Relaxed crystal structures

NaTaO3 (Cmcm), relaxed in HSE06:
{"group": "Cmcm", "cell": {"a": 3.023, "b": 10.519, "c": 7.484}, "sites": [["Na", "4c", 0, 0.2624, 0.25], ["Ta", "4a", 0, 0, 0], ["O", "4c", 0, 0.9403, 0.25], ["O", "8f", 0, 0.6182, 0.0519]]}

BaPtO3 (P63/mmc), relaxed in HSE06:
{"group": "P6_3/mmc", "cell": {"a": 5.681, "c": 5.467}, "sites": [["Ba", "2d", "1/3", "2/3", 0.75], ["Pt", "2a", 0, 0, 0], ["O", "6h", 0.1507, 0.3014, 0.25]]}

SrPtO3 (P63/mmc), relaxed in HSE06:
{"group": "P6_3/mmc", "cell": {"a": 5.439, "c": 5.483}, "sites": [["Sr", "2d", "1/3", "2/3", 0.75], ["Pt", "2a", 0, 0, 0], ["O", "6h", 0.1562, 0.3124, 0.25]]}

CaPtO3 (P6322), relaxed in HSE06:
{"group": "P6_322", "cell": {"a": 5.396, "c": 5.46}, "sites": [["Ca", "2c", "1/3", "2/3", 0.25], ["Pt", "2b", 0, 0, 0.25], ["O", "6g", 0.2746, 0, 0]]}

MgPtO3 (P6322), relaxed in HSE06:
{"group": "P6_322", "cell": {"a": 5.003, "c": 5.276}, "sites": [["Mg", "2c", "1/3", "2/3", 0.25], ["Pt", "2b", 0, 0, 0.25], ["O", "6g", 0.3034, 0, 0]]}

CdPtO3 (P6322), relaxed in HSE06:
{"group": "P6_322", "cell": {"a": 5.352, "c": 5.393}, "sites": [["Cd", "2c", "1/3", "2/3", 0.25], ["Pt", "2b", 0, 0, 0.25], ["O", "6g", 0.2797, 0, 0]]}

PbPtO3 (P63), relaxed in HSE06:
{"group": "P6_3", "cell": {"a": 5.806, "c": 5.557}, "sites": [["Pb", "2b", "1/3", "2/3", 0.75], ["Pt", "2a", 0, 0, 0.2838], ["O", "6c", 0.2745, 0.0521, 0.0352]]}
